Relaxed structures: KMg2Cd2As3

One point defect at a time was put into KMg2Cd2As3: K vacancy; As vacancy (4-fold site); Ar interstitial. The perfect cell has 32 atoms. Its lattice was held, and the atoms relaxed.

KMg2Cd2As3 (R-3m), relaxed in r2SCAN+D3(BJ)-ATM (our DFT code):
{"group": "R-3m", "cell": {"a": 4.427, "c": 35.586}, "sites": [["As", "3b", 0, 0, 0.5], ["As", "6c", 0, 0, 0.2709], ["Cd", "6c", 0, 0, 0.4119], ["K", "3a", 0, 0, 0], ["Mg", "6c", 0, 0, 0.1983]]}

KMg2Cd2As3 (R-3m), relaxed in LDA (CP2K):
{"group": "R-3m", "cell": {"a": 4.387, "c": 35.011}, "sites": [["As", "3b", 0, 0, 0.5], ["As", "6c", 0, 0, 0.2729], ["Cd", "6c", 0, 0, 0.4114], ["K", "3a", 0, 0, 0], ["Mg", "6c", 0, 0, 0.1991]]}

A neutral K vacancy in KMg2Cd2As3 (R-3m), 32-atom cell, relaxed in r2SCAN (our DFT code):
{"group": "R-3m", "cell": {"a": 8.895, "c": 35.955}, "sites": [["As", "3b", 0, 0, 0.5], ["As", "6c", 0, 0, 0.2702], ["As", "9d", 0, 0.5, 0.5], ["As", "18h", 0.0027, 0.5013, 0.2702], ["Cd", "6c", 0, 0, 0.4146], ["Cd", "18h", 0.0041, 0.502, 0.5898], ["K", "9e", 0, 0.5, 0], ["Mg", "6c", 0, 0, 0.1981], ["Mg", "18h", 0.0015, 0.5008, 0.8021]]}

A neutral K vacancy in KMg2Cd2As3 (R-3m), 32-atom cell, relaxed in PBEsol (our DFT code):
{"group": "R-3m", "cell": {"a": 8.83, "c": 35.688}, "sites": [["As", "3b", 0, 0, 0.5], ["As", "6c", 0, 0, 0.271], ["As", "9d", 0, 0.5, 0.5], ["As", "18h", 0.002, 0.501, 0.2712], ["Cd", "6c", 0, 0, 0.415], ["Cd", "18h", 0.0036, 0.5018, 0.5884], ["K", "9e", 0, 0.5, 0], ["Mg", "6c", 0, 0, 0.1983], ["Mg", "18h", 0.0006, 0.5003, 0.8016]]}

A neutral K vacancy in KMg2Cd2As3 (R-3m), 32-atom cell, relaxed in r2SCAN+D3(BJ)-ATM (our DFT code):
{"group": "R-3m", "cell": {"a": 8.854, "c": 35.586}, "sites": [["As", "3b", 0, 0, 0.5], ["As", "6c", 0, 0, 0.2708], ["As", "9d", 0, 0.5, 0.5], ["As", "18h", 0.0023, 0.5012, 0.271], ["Cd", "6c", 0, 0, 0.4142], ["Cd", "18h", 0.0041, 0.502, 0.59], ["K", "9e", 0, 0.5, 0], ["Mg", "6c", 0, 0, 0.1982], ["Mg", "18h", 0.0013, 0.5007, 0.8019]]}

A neutral As vacancy (4-fold site) in KMg2Cd2As3 (R-3m), 32-atom cell, spin-polarized, relaxed in r2SCAN (our DFT code):
{"group": "R3m", "cell": {"a": 8.895, "c": 35.955}, "sites": [["As", "3a", 0, 0, 0.2295], ["As", "3a", 0, 0, 0.9994], ["As", "9b", 0.167, 0.3341, 0.3332], ["As", "9b", 0.1671, 0.3343, 0.5627], ["As", "9b", 0.1682, 0.3365, 0.103], ["Cd", "3a", 0, 0, 0.0894], ["Cd", "3a", 0, 0, 0.9137], ["Cd", "9b", 0.167, 0.3341, 0.2452], ["Cd", "9b", 0.1756, 0.3513, 0.4198], ["K", "3a", 0, 0, 0.499], ["K", "9b", 0.1688, 0.3377, 0.8337], ["Mg", "3a", 0, 0, 0.3018], ["Mg", "3a", 0, 0, 0.7047], ["Mg", "9b", 0.0005, 0.5003, 0.6975], ["Mg", "9b", 0.0045, 0.5022, 0.3019]]}

A neutral As vacancy (4-fold site) in KMg2Cd2As3 (R-3m), 32-atom cell, spin-polarized, relaxed in PBEsol (our DFT code):
{"group": "R3m", "cell": {"a": 8.83, "c": 35.688}, "sites": [["As", "3a", 0, 0, 0.4995], ["As", "3a", 0, 0, 0.7282], ["As", "9b", 0.167, 0.334, 0.8332], ["As", "9b", 0.1671, 0.3343, 0.0619], ["As", "9b", 0.168, 0.3359, 0.6039], ["Cd", "3a", 0, 0, 0.4144], ["Cd", "3a", 0, 0, 0.5882], ["Cd", "9b", 0.1668, 0.3337, 0.7461], ["Cd", "9b", 0.1735, 0.347, 0.9191], ["K", "3a", 0, 0, 0.9995], ["K", "9b", 0.1685, 0.337, 0.3336], ["Mg", "3a", 0, 0, 0.2059], ["Mg", "3a", 0, 0, 0.8012], ["Mg", "9b", 0.0002, 0.5001, 0.1978], ["Mg", "9b", 0.0047, 0.5024, 0.8016]]}

A neutral As vacancy (4-fold site) in KMg2Cd2As3 (R-3m), 32-atom cell, spin-polarized, relaxed in r2SCAN+D3(BJ)-ATM (our DFT code):
{"group": "R3m", "cell": {"a": 8.854, "c": 35.586}, "sites": [["As", "3a", 0, 0, 0.4995], ["As", "3a", 0, 0, 0.7288], ["As", "9b", 0.1671, 0.3343, 0.8332], ["As", "9b", 0.1672, 0.3344, 0.062], ["As", "9b", 0.1684, 0.3368, 0.6036], ["Cd", "3a", 0, 0, 0.4137], ["Cd", "3a", 0, 0, 0.5897], ["Cd", "9b", 0.167, 0.334, 0.7451], ["Cd", "9b", 0.1764, 0.3528, 0.9203], ["K", "3a", 0, 0, 0.9992], ["K", "9b", 0.1682, 0.3364, 0.3335], ["Mg", "3a", 0, 0, 0.2047], ["Mg", "3a", 0, 0, 0.8016], ["Mg", "9b", 0.0002, 0.5001, 0.1977], ["Mg", "9b", 0.0042, 0.5021, 0.8018]]}

A neutral As vacancy (4-fold site) in KMg2Cd2As3 (R-3m), 32-atom cell, spin-polarized, relaxed in LDA (CP2K):
{"group": "R3m", "cell": {"a": 8.775, "c": 35.011}, "sites": [["As", "3a", 0, 0, 0.0006], ["As", "3a", 0, 0, 0.7735], ["As", "9b", 0.0008, 0.5004, 0.9999], ["As", "9b", 0.0012, 0.5006, 0.7731], ["As", "9b", 0.0023, 0.5011, 0.2277], ["Cd", "3a", 0, 0, 0.0866], ["Cd", "3a", 0, 0, 0.9103], ["Cd", "9b", 0.0002, 0.5001, 0.0888], ["Cd", "9b", 0.0128, 0.5064, 0.9127], ["K", "3a", 0, 0, 0.5003], ["K", "9b", 0.0019, 0.501, 0.4999], ["Mg", "3a", 0, 0, 0.2923], ["Mg", "3a", 0, 0, 0.6993], ["Mg", "9b", 0.1669, 0.3338, 0.635], ["Mg", "9b", 0.1696, 0.3392, 0.0322]]}

A neutral Ar interstitial in KMg2Cd2As3 (R-3m), 32-atom cell, relaxed in r2SCAN (our DFT code):
33
Lattice="-8.8946 0 0 4.4473 -7.703 0 4.4473 -2.5677 11.9851" pbc="T T T"
As 2.291 -6.453 2.258
As -4.384 -2.61 2.258
As 0.072 -2.61 2.258
As -2.156 -6.461 2.809
Cd -4.381 -5.174 2.825
Cd 0.068 -5.174 2.825
Cd -6.604 -1.327 2.825
Cd -2.156 -1.323 2.898
Mg 2.291 -6.408 4.852
Mg -4.423 -2.632 4.852
Mg 0.11 -2.632 4.852
Mg -2.156 -6.458 5.247
As -2.156 -1.323 5.901
As 0.121 -5.143 6.049
As 4.461 -5.143 6.049
As 2.291 -1.386 6.048
Mg 0.094 -7.757 7.087
Mg 4.488 -7.757 7.087
Mg -2.156 -3.86 7.088
Mg 2.291 -3.89 7.182
Cd 2.291 -9.025 8.893
Cd 6.738 -9.019 9.083
Cd 0.062 -5.177 9.083
Cd 4.52 -5.177 9.083
As 0.074 -7.745 9.644
As 4.508 -7.745 9.644
As -2.156 -3.882 9.645
As 2.291 -3.89 9.735
Ar 2.291 -9.023 11.813
K -2.156 -6.458 11.915
K 2.291 -6.174 11.975
K 0.31 -2.747 11.976
K 4.272 -2.747 11.976

A neutral Ar interstitial in KMg2Cd2As3 (R-3m), 32-atom cell, relaxed in PBEsol (our DFT code):
33
Lattice="-8.8299 0 0 4.4149 -7.6469 0 4.4149 -2.549 11.8959" pbc="T T T"
As 2.274 -6.403 2.207
As -4.355 -2.591 2.207
As 0.074 -2.591 2.207
As -2.141 -6.409 2.758
Cd -4.359 -5.13 2.847
Cd 0.078 -5.13 2.847
Cd -6.556 -1.323 2.847
Cd -2.141 -1.313 2.885
Mg 2.274 -6.369 4.8
Mg -4.385 -2.608 4.8
Mg 0.104 -2.608 4.8
Mg -2.141 -6.411 5.198
As -2.141 -1.313 5.848
As 0.123 -5.104 5.998
As 4.425 -5.104 5.998
As 2.274 -1.378 5.999
Mg 0.091 -7.699 7.043
Mg 4.458 -7.699 7.043
Mg -2.141 -3.835 7.043
Mg 2.274 -3.862 7.142
Cd 2.274 -8.96 8.798
Cd 6.689 -8.955 8.998
Cd 0.062 -5.14 8.997
Cd 4.487 -5.14 8.997
As 0.077 -7.692 9.601
As 4.472 -7.692 9.601
As -2.141 -3.851 9.6
As 2.274 -3.863 9.693
Ar 2.274 -8.962 11.717
K -2.141 -6.411 11.826
K 2.274 -6.132 11.892
K 0.311 -2.728 11.891
K 4.238 -2.728 11.891

A neutral Ar interstitial in KMg2Cd2As3 (R-3m), 32-atom cell, relaxed in r2SCAN+D3(BJ)-ATM (our DFT code):
33
Lattice="-8.8541 0 0 4.427 -7.6679 0 4.427 -2.556 11.862" pbc="T T T"
As 2.281 -6.422 2.211
As -4.365 -2.599 2.211
As 0.072 -2.599 2.211
As -2.146 -6.43 2.786
Cd -4.362 -5.15 2.791
Cd 0.07 -5.15 2.791
Cd -6.573 -1.322 2.791
Cd -2.146 -1.317 2.857
Mg 2.281 -6.379 4.796
Mg -4.403 -2.62 4.796
Mg 0.11 -2.62 4.796
Mg -2.146 -6.429 5.211
As -2.146 -1.317 5.834
As 0.122 -5.119 5.986
As 4.439 -5.119 5.986
As 2.281 -1.381 5.986
Mg 0.096 -7.723 7.017
Mg 4.465 -7.723 7.017
Mg -2.146 -3.839 7.017
Mg 2.281 -3.872 7.111
Cd 2.281 -8.984 8.799
Cd 6.708 -8.978 8.995
Cd 0.062 -5.153 8.995
Cd 4.499 -5.153 8.995
As 0.074 -7.71 9.565
As 4.487 -7.71 9.565
As -2.146 -3.864 9.566
As 2.281 -3.872 9.652
Ar 2.281 -8.983 11.696
K -2.146 -6.429 11.792
K 2.281 -6.153 11.852
K 0.304 -2.731 11.853
K 4.258 -2.731 11.853
